Relaxed structures: AlN/Al0.5Ga0.5N on AlN(0001)

Each layer is strained to the substrate's lattice, and an alloy is one quasirandom cell.

A superlattice of the two layers (Al36Ga12N48), relaxed in r2SCAN:
96
Lattice="6.204 0 0 -3.102 5.3728 0 0 0 30.2583" pbc="T T T"
N 3.098 1.792 0.601
N 0.003 1.793 0.66
N -1.55 4.478 0.656
N 1.55 4.474 0.658
Al 1.557 0.898 1.232
Al 4.647 0.898 1.222
Al 0 3.582 1.242
Al 3.102 3.575 1.229
N 1.554 0.896 3.123
N 4.65 0.897 3.117
N -0.001 3.582 3.129
N 3.103 3.579 3.121
Al -0.001 1.79 3.716
Al 3.103 1.791 3.721
Al -1.552 4.477 3.718
Al 1.552 4.478 3.716
N 0 1.79 5.607
N 3.102 1.791 5.609
N -1.552 4.478 5.608
N 1.552 4.478 5.607
Al 1.551 0.895 6.204
Al 4.653 0.895 6.204
Al 0 3.582 6.201
Al 3.102 3.582 6.204
N 1.551 0.896 8.094
N 4.653 0.895 8.094
N 0 3.581 8.092
N 3.102 3.582 8.094
Al 0 1.791 8.689
Al 3.102 1.791 8.689
Al -1.551 4.477 8.688
Al 1.551 4.477 8.689
N 0 1.791 10.58
N 3.102 1.79 10.58
N -1.55 4.477 10.576
N 1.55 4.477 10.58
Al 1.551 0.894 11.173
Al 4.653 0.895 11.176
Al -0.001 3.582 11.175
Al 3.103 3.583 11.172
N 1.55 0.893 13.061
N 4.654 0.895 13.068
N -0.002 3.583 13.065
N 3.104 3.584 13.061
Al 0.002 1.791 13.659
Al 3.099 1.792 13.652
Al -1.552 4.478 13.666
Al 1.552 4.475 13.657
N 0.033 1.808 15.549
N 3.068 1.81 15.537
N 1.553 4.439 15.545
N -1.553 4.478 15.565
Al 1.555 0.896 16.163
Ga 4.648 0.895 16.176
Al 0 3.583 16.155
Al 3.102 3.579 16.16
N 0.002 3.585 18.043
N 1.589 0.914 18.06
N 4.617 0.912 18.127
N 3.102 3.542 18.055
Ga 0.009 1.793 18.72
Al 3.094 1.798 18.724
Ga -1.554 4.477 18.717
Ga 1.556 4.467 18.737
N 3.096 1.833 20.627
N 0.004 1.793 20.665
N -1.586 4.462 20.676
N 1.583 4.456 20.698
Ga 1.558 0.897 21.323
Ga 4.644 0.904 21.31
Ga -0.007 3.584 21.327
Al 3.106 3.575 21.308
N 3.141 3.56 23.208
N 1.553 0.894 23.29
N 4.652 0.937 23.273
N -0.037 3.563 23.28
Al 0.004 1.79 23.875
Al 3.099 1.799 23.865
Al -1.559 4.476 23.874
Ga 1.561 4.473 23.869
N 0.034 1.808 25.767
N 3.068 1.816 25.755
N 1.557 4.439 25.82
N -1.557 4.477 25.781
Al 1.554 0.897 26.383
Ga 4.649 0.904 26.404
Al -0.007 3.58 26.381
Al 3.109 3.576 26.402
N 1.588 0.915 28.284
N 3.106 3.54 28.296
N -0.003 3.58 28.268
N 4.62 0.917 28.354
Ga 0.009 1.793 28.96
Al 3.095 1.794 28.955
Ga -1.55 4.479 28.953
Ga 1.552 4.468 28.957
